Relaxed structures from a DFT study of C at the Σ13 (431)[-111] symmetric tilt grain boundary in fcc Cu

They can include metastable forms and reference structures, such as a clean host or a free molecule. Learned potentials proposed many of the starting structures, and made any amorphous part.

A slab (1 C and 204 Cu atoms), relaxed in r2SCAN with the first 30 atoms held:
205
Lattice="8.2576 5.2632 0 -2.0644 10.5264 0 0 0 36.46" pbc="T T F"
Cu -0.029 3.389 15.951
Cu 2.035 8.652 15.951
Cu 4.101 13.914 15.951
Cu 2.105 2.071 16.213
Cu 4.17 7.334 16.213
Cu 6.234 12.597 16.213
Cu 0.033 5.803 16.358
Cu 6.226 5.803 16.358
Cu 2.098 11.066 16.358
Cu -0.005 1.479 17.526
Cu 4.051 5.285 17.508
Cu 2.059 6.742 17.526
Cu -0.078 10.548 17.508
Cu 6.115 10.548 17.508
Cu 4.125 12.004 17.526
Cu 4.105 2.859 17.551
Cu 1.799 4.215 17.596
Cu -0.025 8.122 17.551
Cu 6.169 8.122 17.551
Cu 3.864 9.479 17.596
Cu 5.928 14.742 17.596
Cu 0.005 5.762 18.693
Cu 6.199 5.762 18.693
Cu 2.071 11.025 18.693
Cu 2.086 2.026 18.859
Cu 4.151 7.29 18.859
Cu 6.215 12.553 18.859
Cu -0.052 3.346 19.14
Cu 2.012 8.609 19.14
Cu 4.077 13.871 19.14
Cu 4.171 4.81 6.502
Cu 0.042 10.074 6.501
Cu 6.235 10.074 6.501
Cu 0.015 3.4 6.798
Cu 2.08 8.664 6.798
Cu 4.145 13.927 6.798
Cu 2.07 1.974 7.097
Cu 4.135 7.238 7.097
Cu 6.199 12.5 7.097
Cu 0.016 5.82 7.394
Cu 6.21 5.821 7.394
Cu 2.081 11.084 7.395
Cu 2.071 4.392 7.726
Cu 4.135 9.656 7.726
Cu 6.2 14.919 7.724
Cu 4.127 2.947 8.062
Cu -0.002 8.211 8.061
Cu 6.191 8.211 8.062
Cu 0 1.537 8.405
Cu 2.065 6.8 8.405
Cu 4.129 12.064 8.405
Cu 4.126 5.416 8.817
Cu -0.003 10.678 8.818
Cu 6.19 10.679 8.817
Cu 0.013 3.987 9.158
Cu 6.207 3.988 9.158
Cu 2.077 9.251 9.159
Cu 2.074 2.582 9.516
Cu 4.138 7.846 9.515
Cu 6.202 13.109 9.515
Cu 0.024 6.425 9.845
Cu 6.217 6.425 9.844
Cu 2.088 11.688 9.845
Cu 2.082 5.008 10.209
Cu 4.146 10.272 10.209
Cu 6.21 15.535 10.208
Cu 4.141 3.582 10.531
Cu 0.012 8.845 10.531
Cu 6.205 8.845 10.531
Cu 0.02 2.169 10.909
Cu 2.084 7.433 10.909
Cu 4.148 12.696 10.908
Cu 4.155 6.023 11.251
Cu 0.026 11.286 11.252
Cu 6.219 11.287 11.251
Cu 0.022 4.594 11.589
Cu 6.215 4.594 11.589
Cu 2.086 9.857 11.59
Cu 2.074 3.184 11.973
Cu 4.139 8.448 11.973
Cu 6.203 13.711 11.972
Cu 0.031 7.027 12.298
Cu 6.224 7.028 12.298
Cu 2.095 12.291 12.299
Cu 0.04 0.353 12.67
Cu 2.104 5.616 12.67
Cu 4.168 10.88 12.67
Cu 4.141 4.178 12.954
Cu 0.012 9.44 12.953
Cu 6.205 9.441 12.953
Cu 0.018 2.778 13.398
Cu 2.083 8.041 13.399
Cu 4.148 13.304 13.397
Cu 2.107 1.382 13.716
Cu 4.172 6.646 13.716
Cu 6.236 11.909 13.715
Cu 0.046 5.195 14.009
Cu 6.24 5.194 14.009
Cu 2.111 10.458 14.01
Cu 2.052 3.799 14.467
Cu 4.116 9.063 14.467
Cu 6.18 14.325 14.467
Cu 0.03 7.64 14.772
Cu 6.224 7.641 14.772
Cu 2.095 12.903 14.772
Cu 0.074 0.946 15.133
Cu 2.139 6.209 15.132
Cu 4.204 11.472 15.132
Cu 4.161 4.746 15.294
Cu 0.032 10.01 15.293
Cu 6.226 10.01 15.294
Cu 4.117 4.696 19.728
Cu -0.012 9.962 19.722
Cu 6.18 9.953 19.724
Cu 0.041 0.893 19.911
Cu 2.105 6.157 19.916
Cu 4.168 11.417 19.913
Cu 0.002 7.595 20.288
Cu 6.196 7.589 20.296
Cu 2.067 12.857 20.293
Cu 2.024 3.753 20.601
Cu 4.087 9.014 20.599
Cu 6.15 14.282 20.597
Cu 0.005 5.144 21.04
Cu 6.197 5.144 21.044
Cu 2.071 10.411 21.045
Cu 2.074 1.329 21.338
Cu 4.137 6.588 21.344
Cu 6.201 11.851 21.328
Cu -0.008 2.723 21.666
Cu 2.058 7.99 21.664
Cu 4.117 13.247 21.667
Cu 4.111 4.129 22.098
Cu -0.016 9.398 22.08
Cu 6.174 9.389 22.091
Cu 0.005 0.304 22.379
Cu 2.07 5.562 22.386
Cu 4.134 10.826 22.384
Cu 0 6.976 22.746
Cu 6.192 6.974 22.765
Cu 2.063 12.24 22.763
Cu 2.05 3.131 23.089
Cu 4.114 8.393 23.093
Cu 6.173 13.657 23.072
Cu -0.009 4.539 23.46
Cu 6.182 4.538 23.463
Cu 2.061 9.809 23.466
Cu 4.125 5.963 23.818
Cu 0.001 11.238 23.798
Cu 6.189 11.233 23.786
Cu -0.004 2.124 24.143
Cu 2.057 7.381 24.135
Cu 4.113 12.639 24.151
Cu 4.112 3.52 24.535
Cu -0.014 8.802 24.488
Cu 6.183 8.797 24.521
Cu 2.056 4.945 24.845
Cu 4.131 10.222 24.846
Cu 6.185 15.49 24.828
Cu -0.01 6.367 25.188
Cu 6.187 6.37 25.217
Cu 2.064 11.622 25.245
Cu 6.169 13.059 25.522
Cu 2.053 2.519 25.556
Cu 4.116 7.778 25.567
Cu -0.012 3.943 25.916
Cu 6.159 3.942 25.906
Cu 2.06 9.203 25.903
Cu 0.001 10.63 26.248
Cu 6.191 10.642 26.247
Cu 4.11 5.348 26.28
Cu -0.009 1.526 26.606
Cu 2.063 6.748 26.58
Cu 4.127 12.052 26.63
Cu -0.02 8.195 26.891
Cu 4.098 2.891 27
Cu 6.172 8.21 26.959
Cu 6.138 14.892 27.248
Cu 2.045 4.33 27.298
Cu 4.13 9.612 27.265
Cu -0.017 5.784 27.646
Cu 6.129 5.802 27.65
Cu 2.06 10.953 27.781
Cu 2.023 1.888 28.046
Cu 6.236 12.48 27.995
Cu 4.086 7.181 28.102
Cu 1.995 8.486 28.29
Cu -0.047 3.317 28.398
Cu 4.081 13.906 28.367
Cu -0.149 10.001 28.647
Cu 6.168 10.045 28.723
Cu 4.082 4.708 28.756
Cu -0.068 0.937 29.056
Cu 2.044 6.157 29.07
Cu 4.323 11.64 29.14
Cu -0.009 7.631 29.419
Cu 6.106 7.664 29.378
Cu 2.053 12.733 29.474
Cu 3.921 9.274 29.646
Cu 2.046 3.727 29.66
Cu 6.125 14.28 29.659
C 2.722 10.881 29.758
Cu 0.01 5.17 29.964
Cu 6.162 5.217 29.969
Cu 1.46 9.637 30.32

A slab (1 C and 203 Cu atoms), relaxed in r2SCAN with the first 30 atoms held:
204
Lattice="8.2576 5.2632 0 -2.0644 10.5264 0 0 0 36.46" pbc="T T F"
Cu -0.029 3.389 15.951
Cu 2.035 8.652 15.951
Cu 4.101 13.914 15.951
Cu 2.105 2.071 16.213
Cu 4.17 7.334 16.213
Cu 6.234 12.597 16.213
Cu 0.033 5.803 16.358
Cu 6.226 5.803 16.358
Cu 2.098 11.066 16.358
Cu -0.005 1.479 17.526
Cu 4.051 5.285 17.508
Cu 2.059 6.742 17.526
Cu -0.078 10.548 17.508
Cu 6.115 10.548 17.508
Cu 4.125 12.004 17.526
Cu 4.105 2.859 17.551
Cu 1.799 4.215 17.596
Cu -0.025 8.122 17.551
Cu 6.169 8.122 17.551
Cu 3.864 9.479 17.596
Cu 5.928 14.742 17.596
Cu 0.005 5.762 18.693
Cu 6.199 5.762 18.693
Cu 2.071 11.025 18.693
Cu 2.086 2.026 18.859
Cu 4.151 7.29 18.859
Cu 6.215 12.553 18.859
Cu -0.052 3.346 19.14
Cu 2.012 8.609 19.14
Cu 4.077 13.871 19.14
Cu 4.171 4.811 6.499
Cu 0.042 10.074 6.5
Cu 6.235 10.074 6.5
Cu 0.016 3.401 6.798
Cu 2.08 8.663 6.797
Cu 4.145 13.927 6.798
Cu 2.071 1.974 7.097
Cu 4.135 7.237 7.096
Cu 6.2 12.501 7.096
Cu 0.017 5.821 7.393
Cu 6.21 5.82 7.394
Cu 2.081 11.084 7.394
Cu 2.072 4.393 7.724
Cu 4.136 9.655 7.725
Cu 6.2 14.919 7.725
Cu 4.127 2.948 8.061
Cu -0.002 8.211 8.061
Cu 6.191 8.211 8.061
Cu 0 1.537 8.405
Cu 2.065 6.8 8.405
Cu 4.129 12.063 8.405
Cu 4.126 5.415 8.816
Cu -0.003 10.679 8.817
Cu 6.191 10.679 8.816
Cu 0.014 3.988 9.158
Cu 6.207 3.987 9.159
Cu 2.078 9.251 9.158
Cu 2.074 2.583 9.515
Cu 4.139 7.845 9.515
Cu 6.203 13.109 9.514
Cu 0.025 6.425 9.844
Cu 6.218 6.425 9.844
Cu 2.089 11.688 9.844
Cu 2.082 5.009 10.208
Cu 4.147 10.271 10.209
Cu 6.211 15.535 10.208
Cu 4.141 3.582 10.53
Cu 0.013 8.845 10.53
Cu 6.206 8.845 10.53
Cu 0.02 2.17 10.909
Cu 2.085 7.433 10.908
Cu 4.149 12.696 10.91
Cu 4.156 6.023 11.251
Cu 0.027 11.286 11.251
Cu 6.22 11.286 11.25
Cu 0.023 4.594 11.588
Cu 6.216 4.594 11.589
Cu 2.087 9.857 11.588
Cu 2.075 3.184 11.972
Cu 4.14 8.447 11.972
Cu 6.204 13.711 11.972
Cu 0.032 7.028 12.297
Cu 6.225 7.028 12.298
Cu 2.096 12.291 12.297
Cu 0.04 0.353 12.67
Cu 2.105 5.616 12.67
Cu 4.169 10.879 12.67
Cu 4.142 4.177 12.953
Cu 0.013 9.441 12.953
Cu 6.206 9.441 12.953
Cu 0.019 2.778 13.397
Cu 2.084 8.041 13.397
Cu 4.148 13.304 13.399
Cu 2.108 1.383 13.715
Cu 4.172 6.645 13.716
Cu 6.237 11.909 13.715
Cu 0.047 5.195 14.008
Cu 6.24 5.194 14.009
Cu 2.111 10.458 14.009
Cu 2.052 3.799 14.466
Cu 4.117 9.062 14.467
Cu 6.182 14.326 14.466
Cu 0.031 7.641 14.771
Cu 6.224 7.64 14.772
Cu 2.094 12.903 14.771
Cu 0.075 0.946 15.132
Cu 2.14 6.209 15.133
Cu 4.204 11.471 15.132
Cu 4.161 4.746 15.293
Cu 0.033 10.011 15.293
Cu 6.226 10.009 15.294
Cu 4.115 4.692 19.723
Cu -0.014 9.957 19.725
Cu 6.179 9.957 19.724
Cu 0.04 0.893 19.913
Cu 2.105 6.155 19.912
Cu 4.169 11.421 19.915
Cu 0.001 7.592 20.291
Cu 6.194 7.591 20.288
Cu 2.065 12.854 20.295
Cu 2.021 3.752 20.6
Cu 4.085 9.019 20.601
Cu 6.149 14.278 20.6
Cu 0.001 5.145 21.042
Cu 6.196 5.145 21.047
Cu 2.068 10.41 21.045
Cu 2.071 1.325 21.337
Cu 4.134 6.589 21.334
Cu 6.199 11.852 21.338
Cu -0.013 2.722 21.668
Cu 2.053 7.988 21.664
Cu 4.118 13.251 21.67
Cu 4.109 4.13 22.09
Cu -0.022 9.393 22.091
Cu 6.171 9.39 22.087
Cu 0.002 0.3 22.381
Cu 2.063 5.564 22.381
Cu 4.129 10.83 22.389
Cu -0.007 6.977 22.758
Cu 6.187 6.977 22.757
Cu 2.062 12.241 22.761
Cu 2.044 3.129 23.085
Cu 4.109 8.394 23.085
Cu 6.173 13.657 23.089
Cu -0.014 4.541 23.459
Cu 6.183 4.541 23.474
Cu 2.05 9.806 23.467
Cu 4.117 5.969 23.794
Cu -0.008 11.232 23.8
Cu 6.184 11.232 23.8
Cu -0.016 2.114 24.146
Cu 2.051 7.385 24.136
Cu 4.122 12.647 24.155
Cu 4.112 3.534 24.52
Cu -0.019 8.796 24.518
Cu 6.175 8.798 24.514
Cu 2.05 4.955 24.837
Cu 4.115 10.218 24.846
Cu 6.184 15.479 24.847
Cu -0.015 6.37 25.203
Cu 6.173 6.367 25.213
Cu 2.055 11.633 25.208
Cu 2.046 2.521 25.547
Cu 4.105 7.784 25.544
Cu 6.178 13.052 25.564
Cu -0.021 3.94 25.905
Cu 6.176 3.937 25.922
Cu 2.045 9.197 25.914
Cu 4.107 5.365 26.251
Cu -0.02 10.622 26.254
Cu 6.172 10.628 26.256
Cu -0.017 1.521 26.602
Cu 2.039 6.778 26.593
Cu 4.119 12.052 26.622
Cu 6.161 8.189 26.942
Cu 4.118 2.929 26.959
Cu -0.033 8.201 26.957
Cu 2.048 4.343 27.276
Cu 4.113 9.609 27.279
Cu 6.158 14.88 27.307
Cu -0.036 5.766 27.633
Cu 2.035 11.018 27.638
Cu 6.12 5.764 27.697
Cu 2.032 1.894 28.022
Cu 4.08 7.158 28.024
Cu 6.174 12.393 28.073
Cu -0.037 3.323 28.368
Cu 2.043 8.556 28.379
Cu 4.073 13.818 28.489
Cu 4.084 4.728 28.731
Cu 0.02 10.006 28.739
Cu 6.166 10.003 28.738
Cu 2.065 6.148 29.047
Cu 0.039 0.982 29.11
C 7.025 4.854 29.129
Cu 4.099 11.416 29.053
Cu 6.165 7.612 29.341
Cu 0.034 7.559 29.366
Cu 1.99 12.795 29.357
Cu 2.022 3.724 29.64
Cu 4.116 9 29.645
Cu 6.308 14.206 29.717
Cu 0.009 5.155 29.958
Cu 2.09 10.384 29.975

A slab (203 Cu atoms), relaxed in r2SCAN with the first 30 atoms held:
203
Lattice="8.2576 5.2632 0 -2.0644 10.5264 0 0 0 36.46" pbc="T T F"
Cu -0.029 3.388 15.951
Cu 2.036 8.652 15.951
Cu 4.1 13.915 15.951
Cu 2.105 2.071 16.213
Cu 4.17 7.334 16.213
Cu 6.234 12.598 16.213
Cu 0.033 5.803 16.358
Cu 6.226 5.803 16.358
Cu 2.098 11.066 16.358
Cu -0.005 1.478 17.526
Cu 4.051 5.285 17.508
Cu 2.06 6.742 17.526
Cu -0.078 10.548 17.508
Cu 6.115 10.548 17.508
Cu 4.124 12.005 17.526
Cu 4.104 2.859 17.551
Cu 1.799 4.215 17.596
Cu -0.024 8.122 17.551
Cu 6.169 8.122 17.551
Cu 3.864 9.479 17.596
Cu 5.928 14.742 17.596
Cu 0.006 5.762 18.693
Cu 6.199 5.762 18.693
Cu 2.07 11.025 18.693
Cu 2.086 2.026 18.859
Cu 4.151 7.29 18.859
Cu 6.215 12.553 18.859
Cu -0.052 3.345 19.14
Cu 2.012 8.609 19.14
Cu 4.077 13.872 19.14
Cu 4.171 4.811 6.5
Cu 0.041 10.074 6.501
Cu 6.235 10.074 6.5
Cu 0.015 3.401 6.798
Cu 2.08 8.664 6.797
Cu 4.144 13.927 6.797
Cu 2.07 1.974 7.097
Cu 4.134 7.238 7.096
Cu 6.199 12.501 7.096
Cu 0.016 5.821 7.393
Cu 6.209 5.821 7.394
Cu 2.08 11.084 7.394
Cu 2.071 4.393 7.724
Cu 4.135 9.656 7.724
Cu 6.199 14.919 7.725
Cu 4.126 2.948 8.061
Cu -0.003 8.211 8.061
Cu 6.191 8.211 8.061
Cu 0 1.537 8.405
Cu 2.064 6.8 8.405
Cu 4.129 12.064 8.405
Cu 4.126 5.416 8.816
Cu -0.003 10.679 8.817
Cu 6.19 10.679 8.816
Cu 0.013 3.988 9.158
Cu 6.206 3.988 9.158
Cu 2.077 9.251 9.158
Cu 2.074 2.583 9.515
Cu 4.138 7.846 9.514
Cu 6.202 13.109 9.514
Cu 0.024 6.425 9.844
Cu 6.217 6.425 9.844
Cu 2.088 11.688 9.844
Cu 2.082 5.009 10.208
Cu 4.146 10.272 10.208
Cu 6.211 15.535 10.209
Cu 4.141 3.582 10.53
Cu 0.012 8.845 10.531
Cu 6.205 8.845 10.531
Cu 0.02 2.17 10.908
Cu 2.084 7.433 10.908
Cu 4.148 12.696 10.908
Cu 4.155 6.024 11.251
Cu 0.026 11.287 11.251
Cu 6.22 11.287 11.251
Cu 0.022 4.594 11.589
Cu 6.215 4.594 11.588
Cu 2.087 9.857 11.589
Cu 2.074 3.184 11.972
Cu 4.139 8.448 11.972
Cu 6.203 13.711 11.972
Cu 0.031 7.028 12.297
Cu 6.225 7.028 12.297
Cu 2.096 12.291 12.297
Cu 0.04 0.353 12.67
Cu 2.104 5.617 12.669
Cu 4.168 10.88 12.668
Cu 4.141 4.178 12.953
Cu 0.012 9.441 12.953
Cu 6.205 9.441 12.953
Cu 0.019 2.778 13.398
Cu 2.083 8.042 13.398
Cu 4.148 13.305 13.398
Cu 2.108 1.383 13.716
Cu 4.172 6.646 13.716
Cu 6.237 11.91 13.716
Cu 0.047 5.195 14.009
Cu 6.24 5.195 14.009
Cu 2.111 10.459 14.009
Cu 2.052 3.8 14.466
Cu 4.117 9.063 14.466
Cu 6.181 14.326 14.467
Cu 0.03 7.641 14.771
Cu 6.224 7.641 14.771
Cu 2.095 12.904 14.771
Cu 0.075 0.946 15.132
Cu 2.14 6.209 15.132
Cu 4.204 11.473 15.131
Cu 4.161 4.747 15.293
Cu 0.033 10.01 15.294
Cu 6.226 10.01 15.293
Cu 4.114 4.694 19.725
Cu -0.014 9.958 19.725
Cu 6.179 9.956 19.724
Cu 0.04 0.892 19.916
Cu 2.105 6.154 19.914
Cu 4.169 11.419 19.913
Cu 0.002 7.591 20.291
Cu 6.195 7.59 20.295
Cu 2.066 12.854 20.294
Cu 2.021 3.751 20.605
Cu 4.085 9.015 20.602
Cu 6.15 14.279 20.6
Cu 0.003 5.144 21.045
Cu 6.197 5.145 21.045
Cu 2.068 10.408 21.046
Cu 2.072 1.326 21.339
Cu 4.135 6.588 21.34
Cu 6.201 11.851 21.338
Cu -0.011 2.721 21.669
Cu 2.053 7.985 21.665
Cu 4.118 13.249 21.667
Cu 4.11 4.128 22.091
Cu -0.02 9.391 22.086
Cu 6.174 9.391 22.09
Cu 0.002 0.299 22.388
Cu 2.067 5.562 22.386
Cu 4.132 10.828 22.381
Cu -0.004 6.974 22.756
Cu 6.188 6.975 22.761
Cu 2.061 12.24 22.759
Cu 2.046 3.13 23.093
Cu 4.109 8.395 23.088
Cu 6.174 13.657 23.087
Cu -0.011 4.539 23.464
Cu 6.182 4.542 23.466
Cu 2.053 9.805 23.464
Cu 4.12 5.968 23.805
Cu -0.009 11.23 23.799
Cu 6.184 11.231 23.8
Cu -0.013 2.118 24.145
Cu 2.052 7.383 24.139
Cu 4.118 12.649 24.143
Cu 4.112 3.535 24.521
Cu -0.018 8.795 24.51
Cu 6.175 8.795 24.519
Cu 2.053 4.954 24.85
Cu 4.115 10.22 24.842
Cu 6.179 15.478 24.852
Cu -0.012 6.367 25.203
Cu 6.179 6.365 25.217
Cu 2.05 11.634 25.207
Cu 2.044 2.518 25.558
Cu 4.108 7.786 25.551
Cu 6.174 13.049 25.555
Cu -0.021 3.935 25.914
Cu 6.173 3.944 25.918
Cu 2.044 9.199 25.91
Cu 4.119 5.366 26.266
Cu -0.025 10.62 26.253
Cu 6.173 10.623 26.256
Cu -0.024 1.512 26.602
Cu 2.051 6.78 26.6
Cu 4.114 12.045 26.601
Cu -0.025 8.194 26.946
Cu 4.107 2.932 26.956
Cu 6.165 8.183 26.951
Cu 2.039 4.341 27.286
Cu 4.107 9.609 27.282
Cu 6.156 14.869 27.297
Cu -0.036 5.765 27.636
Cu 2.023 11.021 27.635
Cu 6.157 5.739 27.72
Cu 2.026 1.886 28.049
Cu 4.098 7.151 28.049
Cu 6.154 12.412 28.048
Cu -0.034 3.295 28.391
Cu 2.03 8.563 28.385
Cu 4.097 13.858 28.395
Cu 4.106 4.742 28.713
Cu -0.026 10.008 28.735
Cu 6.168 10.021 28.733
Cu -0.035 0.889 29.018
Cu 2.054 6.171 29.053
Cu 4.106 11.451 29.051
Cu 6.165 7.617 29.328
Cu 2.032 12.841 29.346
Cu -0.015 7.578 29.36
Cu 2.054 3.753 29.647
Cu 4.107 9.025 29.645
Cu 6.2 14.258 29.622
Cu 0.019 5.153 29.953
Cu 2.076 10.422 29.953

A slab (1 C and 203 Cu atoms), relaxed in r2SCAN with the first 30 atoms held:
204
Lattice="8.2576 5.2632 0 -2.0644 10.5264 0 0 0 36.46" pbc="T T F"
Cu -0.029 3.389 15.951
Cu 2.035 8.652 15.951
Cu 4.101 13.914 15.951
Cu 2.105 2.071 16.213
Cu 4.17 7.334 16.213
Cu 6.234 12.597 16.213
Cu 0.033 5.803 16.358
Cu 6.226 5.803 16.358
Cu 2.098 11.066 16.358
Cu -0.005 1.479 17.526
Cu 4.051 5.285 17.508
Cu 2.059 6.742 17.526
Cu -0.078 10.548 17.508
Cu 6.115 10.548 17.508
Cu 4.125 12.004 17.526
Cu 4.105 2.859 17.551
Cu 1.799 4.215 17.596
Cu -0.025 8.122 17.551
Cu 6.169 8.122 17.551
Cu 3.864 9.479 17.596
Cu 5.928 14.742 17.596
Cu 0.005 5.762 18.693
Cu 6.199 5.762 18.693
Cu 2.071 11.025 18.693
Cu 2.086 2.026 18.859
Cu 4.151 7.29 18.859
Cu 6.215 12.553 18.859
Cu -0.052 3.346 19.14
Cu 2.012 8.609 19.14
Cu 4.077 13.871 19.14
Cu 4.17 4.812 6.499
Cu 0.04 10.075 6.501
Cu 6.234 10.075 6.501
Cu 0.015 3.401 6.797
Cu 2.079 8.664 6.797
Cu 4.143 13.928 6.798
Cu 2.069 1.975 7.097
Cu 4.134 7.238 7.096
Cu 6.198 12.502 7.097
Cu 0.016 5.822 7.393
Cu 6.208 5.821 7.394
Cu 2.08 11.085 7.394
Cu 2.071 4.394 7.724
Cu 4.135 9.656 7.725
Cu 6.199 14.92 7.725
Cu 4.126 2.949 8.061
Cu -0.003 8.212 8.062
Cu 6.19 8.211 8.061
Cu -0.001 1.538 8.405
Cu 2.064 6.801 8.405
Cu 4.128 12.064 8.405
Cu 4.125 5.416 8.816
Cu -0.004 10.68 8.817
Cu 6.19 10.68 8.816
Cu 0.013 3.989 9.157
Cu 6.206 3.988 9.159
Cu 2.077 9.252 9.158
Cu 2.073 2.583 9.515
Cu 4.138 7.846 9.515
Cu 6.202 13.11 9.515
Cu 0.024 6.426 9.844
Cu 6.217 6.425 9.844
Cu 2.088 11.689 9.844
Cu 2.082 5.009 10.208
Cu 4.146 10.272 10.209
Cu 6.21 15.536 10.209
Cu 4.14 3.583 10.53
Cu 0.012 8.846 10.531
Cu 6.205 8.846 10.53
Cu 0.019 2.17 10.908
Cu 2.084 7.433 10.908
Cu 4.148 12.696 10.909
Cu 6.219 11.287 11.25
Cu 4.155 6.024 11.251
Cu 0.026 11.287 11.251
Cu 0.022 4.595 11.588
Cu 6.215 4.594 11.59
Cu 2.086 9.858 11.588
Cu 2.074 3.185 11.972
Cu 4.139 8.447 11.973
Cu 6.203 13.711 11.972
Cu 0.031 7.028 12.298
Cu 6.224 7.028 12.298
Cu 2.096 12.291 12.297
Cu 0.039 0.353 12.67
Cu 2.104 5.617 12.669
Cu 4.169 10.879 12.671
Cu 4.141 4.178 12.953
Cu 0.012 9.442 12.953
Cu 6.205 9.441 12.953
Cu 0.019 2.778 13.396
Cu 2.083 8.041 13.397
Cu 4.148 13.304 13.399
Cu 2.107 1.383 13.714
Cu 4.172 6.645 13.716
Cu 6.236 11.909 13.715
Cu 0.047 5.195 14.008
Cu 6.24 5.195 14.01
Cu 2.111 10.458 14.008
Cu 2.052 3.8 14.466
Cu 4.116 9.062 14.467
Cu 6.181 14.326 14.467
Cu 0.03 7.641 14.772
Cu 6.224 7.64 14.771
Cu 2.094 12.903 14.771
Cu 0.075 0.946 15.132
Cu 2.139 6.209 15.133
Cu 4.204 11.471 15.133
Cu 4.161 4.746 15.293
Cu 0.033 10.011 15.293
Cu 6.226 10.01 15.293
Cu 4.114 4.693 19.722
Cu -0.012 9.959 19.728
Cu 6.181 9.959 19.726
Cu 0.041 0.894 19.914
Cu 2.105 6.157 19.913
Cu 4.168 11.418 19.914
Cu 0.002 7.593 20.295
Cu 6.196 7.595 20.282
Cu 2.065 12.853 20.291
Cu 2.021 3.753 20.6
Cu 4.087 9.016 20.602
Cu 6.152 14.28 20.599
Cu 0.004 5.147 21.044
Cu 6.197 5.146 21.04
Cu 2.069 10.408 21.046
Cu 2.073 1.328 21.339
Cu 4.134 6.59 21.333
Cu 6.2 11.852 21.337
Cu -0.009 2.726 21.667
Cu 2.054 7.989 21.668
Cu 4.12 13.247 21.661
Cu 4.106 4.125 22.082
Cu -0.02 9.396 22.099
Cu 6.177 9.394 22.091
Cu 0.004 0.304 22.383
Cu 2.063 5.564 22.385
Cu 4.132 10.824 22.386
Cu 6.192 6.986 22.735
Cu -0.008 6.977 22.763
Cu 2.063 12.237 22.76
Cu 2.048 3.131 23.088
Cu 4.116 8.397 23.091
Cu 6.175 13.655 23.086
Cu 6.18 4.536 23.448
Cu -0.009 4.542 23.467
Cu 2.056 9.809 23.474
Cu 4.114 5.966 23.783
Cu -0.002 11.237 23.809
Cu 6.186 11.226 23.804
Cu -0.002 2.127 24.146
Cu 2.049 7.387 24.137
Cu 4.12 12.634 24.137
Cu 4.107 3.529 24.514
Cu -0.017 8.794 24.526
Cu 6.189 8.804 24.53
Cu 2.046 4.953 24.847
Cu 6.184 15.479 24.834
Cu 4.121 10.223 24.856
Cu 6.179 6.38 25.147
Cu -0.019 6.359 25.215
Cu 2.059 11.645 25.224
Cu 4.114 7.785 25.537
Cu 2.059 2.533 25.572
Cu 6.176 13.026 25.554
Cu -0.008 3.943 25.94
Cu 2.05 9.205 25.92
Cu 4.109 14.43 25.871
Cu 4.096 5.358 26.236
Cu -0.012 10.627 26.262
Cu 6.174 10.618 26.286
Cu 0.006 1.527 26.588
Cu 2.03 6.781 26.588
Cu 4.117 12.055 26.634
Cu 4.112 2.971 26.991
Cu -0.03 8.184 26.96
Cu 6.174 8.175 26.979
Cu 6.193 14.834 27.247
Cu 2.075 4.368 27.312
Cu 4.113 9.607 27.291
Cu 6.176 5.731 27.475
Cu -0.043 5.761 27.667
Cu 2.024 11.037 27.651
Cu 4.051 7.167 27.97
Cu 2.022 1.899 28.075
Cu 6.153 12.4 28.106
Cu -0.044 3.281 28.436
Cu 2.007 8.571 28.382
Cu 4.09 13.862 28.431
Cu -0.043 10.01 28.748
Cu 6.174 9.917 28.777
Cu -0.054 0.892 29.012
Cu 4.377 4.903 29.016
Cu 2.087 6.198 29.064
Cu 4.109 11.41 29.056
C 6.507 5.137 29.323
Cu 6.041 7.234 29.389
Cu -0.06 7.615 29.383
Cu 2.034 12.838 29.36
Cu 2.143 3.815 29.627
Cu 4.111 8.944 29.638
Cu 6.064 14.375 29.674
Cu 0.053 5.174 29.962
Cu 2.083 10.397 29.961
